Relaxed structures: amorphous Ga27Zn27Ge26W20 oxide

A learned potential made each cell by melting and quenching, and DFT then relaxed it at 0 K.

A cell of the glass, with its volume free (Ga10Ge9O64W7Zn10), relaxed in r2SCAN+rVV10:
100
Lattice="10.9981 0 0 0 10.9981 0 0 0 10.9981" pbc="T T T"
Zn 1.947 9.389 0.116
Ga 10.628 0.847 0.383
O 6.82 6.49 0.442
O 10.392 5.397 0.456
O 8.834 8.116 0.458
Ga 5.061 5.774 0.626
O 0.601 2.487 0.71
W 7.179 2.841 0.718
O 1.16 10.918 0.906
O 3.225 3.221 1.03
Ga 2.167 1.505 1.242
O 5.83 4.052 1.282
O 5.645 8.516 1.404
O 8.504 3.539 1.646
W 7.616 7.757 1.734
Zn 6.095 10.62 1.719
O 6.668 1.502 1.758
O 9.606 0.946 1.868
O 2.622 8.648 2.03
Ga 10.231 5.512 2.295
O 4.35 6.002 2.289
O 7.683 9.517 2.304
O 8.809 6.658 2.629
Ga 4.384 7.805 2.561
O 10.818 9.187 2.645
O 0.746 6.586 2.801
O 2.912 1.109 2.907
Zn 9.345 10.379 2.857
Zn 9.726 2.491 2.96
Zn 5.325 4.526 3.185
W 1.201 8.254 3.183
O 10.713 4.141 3.338
O 6.533 7.319 3.406
O 5.237 0.156 3.692
O 3.634 4.243 4.152
O 3.885 8.354 4.21
O 6.742 4.682 4.447
O 8.407 10.917 4.407
W 3.396 0.692 4.62
Ge 6.684 10.895 4.724
Ge 6.853 6.343 4.843
O 9.805 2.262 4.897
O 1.231 8.445 4.932
O 1.614 0.358 5.128
Zn 10.757 3.846 5.22
O 3.699 2.141 5.523
Ge 4.87 8.642 5.602
O 6.455 9.373 5.551
O 2.179 5.992 5.668
O 8.354 6.895 5.686
O 6.899 1.254 5.831
W 3.036 4.464 5.784
O 3.985 10.413 5.847
Ga 8.834 1.146 5.9
O 5.562 6.927 5.943
O 1.489 3.474 6.411
O 10.092 4.842 6.709
Ge 0.745 10.951 6.677
O 10.036 10.96 6.722
Zn 1.602 7.61 6.79
O 4.317 4.873 6.94
W 9.284 6.323 7.166
O 10.683 7.401 7.18
O 4.11 8.389 7.199
O 1.592 9.564 7.378
Zn 6.097 1.036 7.581
O 7.594 5.215 7.648
Ga 4.639 6.609 7.742
O 1.425 1.094 7.839
O 8.733 2.322 7.837
O 5.917 2.904 7.91
Ga 3.331 9.951 7.874
Ge 1.331 2.794 8.088
O 4.428 0.399 8.263
Ge 7.434 3.547 8.27
O 2.73 6.628 8.309
O 7.494 10.879 8.324
O 2.941 3.117 8.759
Ge 8.675 0.878 9.033
O 0.1 3.518 9.036
O 5.889 7.158 8.998
O 8.998 6.695 9.052
Ga 7.284 6.058 9.584
O 10.184 0.335 9.695
O 3.417 9.675 9.8
Ge 4.421 0.326 10.036
O 7.456 4.192 9.988
O 4.749 4.814 10.012
Ge 2.399 6.589 10.036
O 5.303 2.145 10.394
W 3.851 3.284 10.357
O 1.094 7.726 10.429
Zn 5.168 8.536 10.359
O 8.063 1.786 10.455
O 2.1 4.929 10.531
Zn 10.24 7.165 10.525
O 3.026 1.251 10.574
Ga 0.462 4.074 10.775
O 5.707 10.465 10.807
O 3.831 7.116 10.909

A cell of the glass, with its volume free (Ga10Ge10O65W7Zn9), relaxed in r2SCAN+rVV10:
101
Lattice="11.0164 0 0 0 11.0164 0 0 0 11.0164" pbc="T T T"
O 4.805 10.338 0.162
O 3.439 5.618 0.523
O 2.903 1.548 0.825
Zn 6.694 10.865 0.854
O 10.727 1.08 1.06
O 9.593 8.138 1.052
Zn 0.313 8.868 1.056
Ge 9.359 2.15 1.16
O 6.813 3.809 1.202
W 7.212 5.565 1.318
O 1.809 7.551 1.443
O 7.833 1.42 1.609
O 1.476 10.304 1.625
Zn 3.518 10.819 1.679
O 5.678 6.341 1.808
O 6.998 9.234 2.006
O 9.867 3.517 2.203
Ga 4.169 5.294 2.194
O 5.446 0.614 2.328
Ga 6.229 2.324 2.296
Ge 2.896 2.506 2.276
O 1.674 3.774 2.29
Ge 8.712 8.91 2.329
O 4.441 3.452 2.386
O 8.448 5.9 2.534
O 3.985 9.158 2.583
Ga 0.215 0.181 2.72
O 9.734 10.185 2.916
Ga 2.696 8.001 3.1
Ga 5.635 9.765 3.285
W 0.168 3.914 3.52
O 0.153 5.628 3.546
O 2.818 1.323 3.572
O 3.549 6.375 3.56
O 0.177 1.777 3.692
O 6.928 2.662 4.018
O 8.567 8.104 4
O 7.402 10.662 4.234
O 6.264 5.416 4.334
Zn 8.079 6.188 4.417
O 1.53 8.181 4.516
O 5.916 8.259 4.55
O 1.051 10.681 4.584
Ge 1.547 1.455 4.921
O 1.578 3.39 4.873
Ga 4.904 6.621 4.902
O 4.779 10.454 4.879
Ge 7.39 1.276 4.963
O 9.998 3.79 5.075
Ge 8.22 9.367 5.195
O 4.559 2.679 5.351
Ga 5.888 3.927 5.396
O 8.948 1.225 5.673
W 0.604 9.196 5.74
O 9.835 9.756 5.741
Zn 3.083 3.82 5.935
Ga 4.553 0.924 5.989
O 4.43 5.175 6.129
Ge 5.308 9.197 6.095
Ge 10.016 2.47 6.22
O 2.756 1.155 6.334
O 8.498 6.342 6.28
O 6.408 1.145 6.414
O 4.349 7.742 6.423
O 0.461 1.549 6.46
O 7.134 9.363 6.621
O 7.226 3.759 6.662
O 0.047 7.765 6.738
O 1.432 9.936 7.13
O 4.627 10.346 7.334
O 0.531 5.391 7.366
Ge 7.71 5.191 7.484
Ga 9.933 6.616 7.535
Zn 7.334 0.218 7.803
Zn 4.54 6.31 7.754
Ga 1.791 0.638 7.86
O 9.608 2.917 7.856
O 2.463 3.57 7.854
O 6.366 6.039 8.231
O 9.171 10.92 8.35
O 9.054 5.392 8.597
W 1.585 4.869 8.662
O 8.967 8.096 8.787
O 3.096 5.952 8.99
O 5.635 8.679 9.119
O 3.006 0.077 9.221
O 6.051 0.436 9.231
O 0.637 1.273 9.239
Ge 10.461 2.581 9.327
Zn 7.095 7.451 9.334
W 4.72 10.24 9.377
W 9.405 9.669 9.6
O 0.576 3.886 9.843
O 0.925 6.487 9.984
O 3.178 8.42 10.141
O 0.08 9.708 10.185
O 9.172 2.631 10.483
O 8.16 10.148 10.747
O 7.627 6.343 10.818
W 2.454 6.975 10.804
Zn 1.393 0.579 10.961

A cell of the glass, with its volume free (Ga10Ge9O64W7Zn10), relaxed in r2SCAN+rVV10:
100
Lattice="11.0467 0 0 0 11.0467 0 0 0 11.0467" pbc="T T T"
W 3.5 0.679 0.116
O 10.875 6.183 0.192
Ga 0.724 9.575 0.21
W 7.598 2.473 0.263
Ga 5.621 8.942 0.29
Ga 8.207 5.498 0.355
O 1.884 0.024 0.466
O 8.892 3.786 0.486
O 6.371 5.499 0.528
O 3.893 6.092 0.628
Zn 8.433 10.226 0.578
O 4.792 10.555 0.599
O 3.417 2.288 0.987
O 10.119 9.499 0.956
Zn 1.471 2.739 1.071
O 6.079 2.396 1.18
O 1.982 8.674 1.386
O 1.388 4.523 1.738
Ge 5.408 6.074 1.948
O 8.974 6.211 1.87
O 5.69 7.955 1.916
O 0.165 1.721 2.042
Ga 10.875 5.577 1.991
O 8.47 1.932 2.22
Ga 2.864 5.398 2.172
O 7.198 10.519 2.213
O 4.48 4.598 2.574
Zn 4.824 2.664 2.687
Zn 10.033 8.661 2.672
O 10.134 4.14 2.939
O 0.266 7.076 2.922
O 3.036 6.927 3.089
Ge 1.747 8.177 3.107
O 8.115 8.345 3.118
W 10.137 2.382 3.278
O 6.552 5.819 3.313
Ge 8.081 6.603 3.347
Ge 7.688 0.707 3.412
Ge 6.412 9.169 3.368
O 4.857 10.044 3.371
O 3.716 1.41 3.639
O 0.46 9.438 3.628
O 6.42 1.844 4.008
O 9.241 0.919 4.266
O 2.807 9.056 4.503
W 3.678 10.912 4.564
O 0.243 2.435 4.691
O 8.42 3.585 4.712
O 7.224 10.391 4.686
O 9.034 6.336 4.762
O 6.28 8.201 4.976
O 1.991 0.309 5.366
Ge 6.903 2.846 5.389
O 1.828 6.555 5.411
Zn 0.231 10.04 5.375
O 5.599 3.9 5.743
Ge 9.053 4.895 5.724
O 4.711 11.018 5.929
O 8.955 8.626 6.047
Ga 0.902 1.543 6.143
O 10.723 4.572 6.11
Ga 2.503 8.126 6.09
W 7.349 9.192 6.22
O 10.554 0.345 6.607
Ge 1.039 5.566 6.553
O 7.621 2.201 6.843
O 1.148 9.121 6.839
Zn 6.061 4.997 7.143
Ga 8.897 0.924 7.179
O 2.201 4.396 7.219
O 8.054 5.018 7.159
O 3.926 8.059 7.173
O 7.676 10.601 7.334
O 1.333 2.124 7.835
O 6.645 8.181 7.783
O 0.648 6.629 7.885
Ge 5.02 7.648 8.385
Zn 8.538 3.572 8.479
Ga 0.448 9.016 8.478
O 9.558 1.884 8.626
O 5.315 5.922 8.592
W 2.115 3.679 8.95
O 10.24 4.63 8.899
O 9.939 8.016 8.858
Ga 0.169 1.29 9.114
Zn 8.061 8.082 9.254
O 3.803 3.637 9.445
O 3.572 0.881 9.457
W 10.638 6.261 9.467
O 0.21 10.56 9.517
O 1.6 5.19 9.711
O 7.026 3.287 9.766
O 8.638 6.278 9.832
O 1.25 8.175 9.974
O 4.527 8.229 9.983
O 1.121 2.562 10.192
Zn 4.987 4.954 10.284
O 7.279 9.017 10.672
O 8.166 0.886 10.784
Zn 2.799 7.567 10.991

A cell of the glass, with its volume free (Ga10Ge9O67W8Zn10), relaxed in r2SCAN+rVV10:
104
Lattice="11.0947 0 0 0 11.0947 0 0 0 11.0947" pbc="T T T"
Ge 10.905 2.949 0.058
O 8.01 9.554 0.144
O 9.377 3.837 0.282
O 7.264 5.258 0.301
Ga 2.521 9.329 0.349
Ga 7.422 0.49 0.401
O 2.661 6.199 0.529
O 0.999 4.157 0.613
O 7.197 2.305 0.809
Zn 9.313 5.701 0.811
O 0.05 1.466 0.935
O 5.374 7.325 1.146
O 0.021 6.304 1.544
O 8.281 7.208 1.561
O 2.171 10.614 1.686
O 4.907 4.975 1.789
Ga 6.611 6.114 1.825
W 8.322 8.997 1.921
W 3.883 6.646 1.96
O 3.188 8.505 1.965
O 7.87 11.076 2.146
Ga 1.341 1.183 2.193
Zn 4.197 3.278 2.201
O 2.518 2.559 2.495
Zn 1.322 4.123 2.531
O 9.901 9.12 2.72
O 2.475 5.549 3.087
O 7.048 8.757 3.162
O 3.879 0.286 3.377
O 5.566 2.54 3.36
O 11.075 2.749 3.439
W 2.715 9.862 3.473
O 7.1 5.849 3.565
O 4.423 6.918 3.641
Ga 7.7 1.001 3.673
O 1.189 0.109 3.8
O 1.414 8.608 3.792
O 8.317 2.809 3.947
Zn 6.64 4.033 4.114
Ge 4.885 1.275 4.438
Ga 10.807 8.23 4.391
O 9.319 7.153 4.54
O 4.108 9.123 4.515
Ga 7.472 7.501 4.584
Ga 3.274 5.814 4.75
O 9.243 0.69 4.78
O 6.404 0.522 4.863
W 9.975 2.636 4.864
O 4.832 4.781 5.062
O 10.189 4.313 5.316
O 10.686 9.736 5.575
O 2.452 10.345 5.594
Ge 0.8 11.055 5.635
O 7.724 9.075 5.7
O 0.511 1.725 5.808
O 3.897 1.827 5.757
O 0.47 6.961 5.783
Zn 2.208 2.704 6.018
O 2.334 4.688 5.986
Zn 9.821 6.037 5.997
Ga 8.913 10.371 5.96
O 3.097 7.265 6.064
O 7.134 4.199 6.2
O 6.505 6.94 6.173
Ge 3.573 9.022 6.27
Ge 5.817 5.351 6.39
O 9.312 2.476 6.873
Ge 1.538 7.221 7.14
Ga 7.526 2.766 7.332
Zn 6.698 8.619 7.263
O 4.831 9.312 7.43
Ge 3.108 4.771 7.635
O 0.653 10.979 7.622
Zn 4.488 2.053 7.733
O 2.192 8.843 7.701
O 8.964 10.829 7.71
O 6.276 1.623 7.785
O 4.816 5.236 7.824
O 9.393 5.78 7.852
O 2.874 3.096 8.003
O 0.088 7.921 8.205
O 2.208 6.1 8.329
Zn 9.887 1.27 8.439
Zn 10.019 4.128 8.638
O 8.391 8.294 8.608
O 3.859 0.429 8.684
O 6.683 9.908 8.848
Ge 9.693 7.171 8.882
W 0.833 9.7 8.907
O 8.052 3.56 9.024
Ge 8.469 10.032 9.315
O 10.884 2.586 9.398
W 4.98 10.397 9.423
O 0.315 5.318 9.657
O 10.314 9.837 9.693
O 8.494 0.626 10.001
O 5.527 3.502 10.129
O 1.808 10.555 10.1
O 4.056 9.153 10.326
W 7.162 3.597 10.644
O 9.974 7.058 10.582
O 1.326 8.11 10.578
O 5.662 0.218 10.819
W 0.867 6.27 11.061

A cell of the glass, with its volume free (Ga10Ge10O66W7Zn10), relaxed in r2SCAN+rVV10:
103
Lattice="11.0563 0 0 0 11.0563 0 0 0 11.0563" pbc="T T T"
Zn 3.985 7.571 0.141
Ge 5.603 10.605 0.088
O 5.062 1.19 0.2
O 7.314 7.765 0.494
O 8.339 2.395 0.587
O 11.003 2.355 0.63
O 1.655 10.248 0.615
O 7.283 10.436 0.704
O 7.96 5.082 0.806
O 5.674 3.5 0.888
O 0.531 7.314 1.11
O 4.648 9.556 1.12
Zn 11.054 10.666 1.281
O 9.679 9.121 1.477
W 7.239 3.397 1.743
O 1.704 4.357 1.693
Zn 8.183 0.655 1.823
O 3.44 6.802 1.801
Ga 1.74 6.08 2.028
Ga 7.419 6.473 1.967
Zn 0.198 3.477 2.251
O 2.917 0.64 2.391
O 9.986 0.589 2.571
Ga 3.935 10.239 2.708
Ga 10.546 7.81 2.755
O 7.144 1.978 2.854
O 5.981 7.167 2.858
O 8.999 6.733 3.022
O 7.257 4.659 3.088
Ge 4.318 7.252 3.286
O 0.809 6.673 3.528
O 9.758 3.669 3.618
Ge 2.631 1.756 3.659
O 0.948 2.227 3.731
O 3.607 8.78 3.733
O 3.72 3.056 3.824
O 8.112 10.195 3.855
O 5.314 10.979 3.896
O 10.833 9.245 3.97
Ge 9.866 10.656 4.02
Ga 8.864 5.241 4.177
O 3.638 6.181 4.55
Ga 10.529 2.499 4.815
W 6.603 10.246 4.893
O 2.724 0.556 5.068
Ga 3.747 4.388 5.052
Zn 1.668 6.526 5.214
O 6.197 8.572 5.21
O 9.871 0.8 5.306
O 7.493 5.689 5.407
O 10.114 5.46 5.696
O 1.998 4.538 5.808
O 5.144 3.835 6.047
O 0.476 7.593 6.336
Ge 6.664 4.513 6.416
O 7.038 10.969 6.437
Zn 6.999 7.406 6.546
O 10.966 2.801 6.607
W 2.718 0.218 6.833
O 7.775 3.229 6.846
O 8.869 7.948 6.781
O 0.839 10.746 6.952
Ge 1.44 3.516 7.111
W 9.946 6.553 7.116
O 2.803 9.292 7.145
O 4.472 10.97 7.114
O 2.515 2.053 7.229
Zn 10.389 0.934 7.326
Ga 1.013 8.899 7.455
O 6.444 5.759 7.677
O 3.514 5.689 7.822
O 5.398 8.011 7.753
O 8.912 5.673 8.273
Ga 4.37 9.422 8.339
O 8.772 1.056 8.414
Ge 4.98 6.426 8.392
Zn 7.216 10.816 8.426
Ge 7.708 2.584 8.489
O 0.219 6.507 8.501
O 1.538 3.936 8.795
O 6.278 1.549 8.919
O 2.656 0.165 9.049
O 0.324 1.479 9.2
O 0.677 8.989 9.266
O 8.229 9.409 9.337
O 9.212 3.228 9.394
Zn 2.292 2.055 9.466
O 6.717 3.814 9.513
Ga 3.06 4.944 9.49
O 5.7 10.043 9.499
O 3.353 8.759 9.813
O 3.825 3.225 9.851
Zn 8.395 4.993 10.027
Ge 1.989 9.88 10.047
O 4.763 6.126 10.107
Ge 5.47 2.64 10.235
W 10.019 1.795 10.345
W 0.244 6.588 10.397
O 9.709 7.62 10.42
O 2.067 6.204 10.453
O 10.554 5.087 10.777
O 9.652 0.075 10.864
W 8.539 8.955 11.025

A cell of the glass, with its volume free (Ga10Ge10O66W7Zn10), relaxed in r2SCAN+rVV10:
103
Lattice="11.0831 0 0 0 11.0831 0 0 0 11.0831" pbc="T T T"
Ga 0.063 0.921 0.072
O 8.446 6.087 0.434
Ge 6.96 7.2 0.376
O 2.142 1.178 0.47
O 2.354 3.996 0.506
O 0.772 6.304 0.477
O 7.328 10.403 0.483
O 5.52 8.332 0.554
O 2.456 8.698 0.606
O 4.677 2.718 0.658
Ga 0.65 4.393 0.707
O 5.912 5.772 0.696
O 4.431 10.834 0.995
Ge 3.005 2.525 1.146
Zn 2.418 10.526 1.157
O 0.098 2.404 1.31
O 0.115 10.601 1.281
Ga 7.254 4.561 1.377
W 2.059 7.202 1.439
O 8.927 3.708 1.466
O 3.504 6.318 2.036
O 7.005 7.263 2.33
O 9.155 9.061 2.401
O 0.078 4.653 2.551
Ga 5.295 6.07 2.566
W 10.225 3.102 2.732
Ge 10.145 10.495 2.668
O 9.325 1 2.874
O 3.353 2.575 2.867
O 6.187 4.442 2.907
O 1.205 7.676 2.902
O 2.285 10.671 3.093
Ge 8.403 7.769 3.31
O 4.39 8.953 3.531
Zn 5.228 2.878 3.605
O 9.501 6.453 3.722
O 8.782 3.256 3.941
O 6.416 1.479 4.128
O 0.28 2.59 4.141
O 10.879 10.367 4.242
Ga 8.253 1.37 4.431
Zn 0.388 6.56 4.422
W 3.323 10.093 4.383
Zn 2.465 2.218 4.491
O 4.873 6.331 4.497
O 7.564 8.281 4.757
O 3.956 0.65 4.858
Zn 8.9 4.953 4.863
Zn 5.66 8.129 4.931
O 1.981 5.659 5.006
O 4.003 3.573 5.265
Ge 3.621 5.333 5.321
Ga 5.905 0.274 5.53
O 2.075 9.337 5.522
O 7.77 10.912 5.53
O 10.726 7.913 5.734
Ge 0.302 9.535 5.696
O 9.44 1.606 5.929
O 4.984 9.69 5.946
Ge 10.877 2.635 5.959
O 10.44 4.391 5.999
O 1.445 1.729 6.053
O 7.984 6.05 6.194
Zn 8.802 7.86 6.22
O 7.125 3.647 6.629
O 5.63 1.41 6.965
O 10.887 10.588 6.995
Ga 9.014 10.968 6.964
Zn 4.336 2.96 7.148
O 3.944 5.411 7.13
O 8.608 9.107 7.638
O 2.726 0.005 7.652
Zn 4.1 9.73 7.721
Ge 6.999 2.26 7.793
O 0.077 2.674 7.788
W 7.759 5.102 7.764
O 3.038 8.082 7.864
W 1.644 1.367 7.998
Zn 10.917 4.624 7.954
O 8.025 0.857 8.241
O 2.833 2.622 8.407
O 1.251 5.817 8.365
W 2.932 6.398 8.387
O 9.308 5.739 8.549
O 6.488 5.864 8.615
O 5.608 3.137 8.747
O 8.285 3.424 8.723
Ge 9.07 8.779 9.334
O 5.055 9.854 9.349
O 0.799 0.807 9.475
O 10.446 7.809 9.752
O 9.519 10.344 9.853
O 3.492 6.297 10.014
O 7.553 8.137 10.047
Ga 8.128 0.395 10.178
O 6.252 0.939 10.154
Ge 5.706 2.57 10.404
O 10.492 4.404 10.397
Ga 9.942 6.226 10.403
Ga 8.951 3.309 10.53
O 9.398 1.583 10.784
O 7.113 3.401 11.018
W 5.616 10.057 11.036
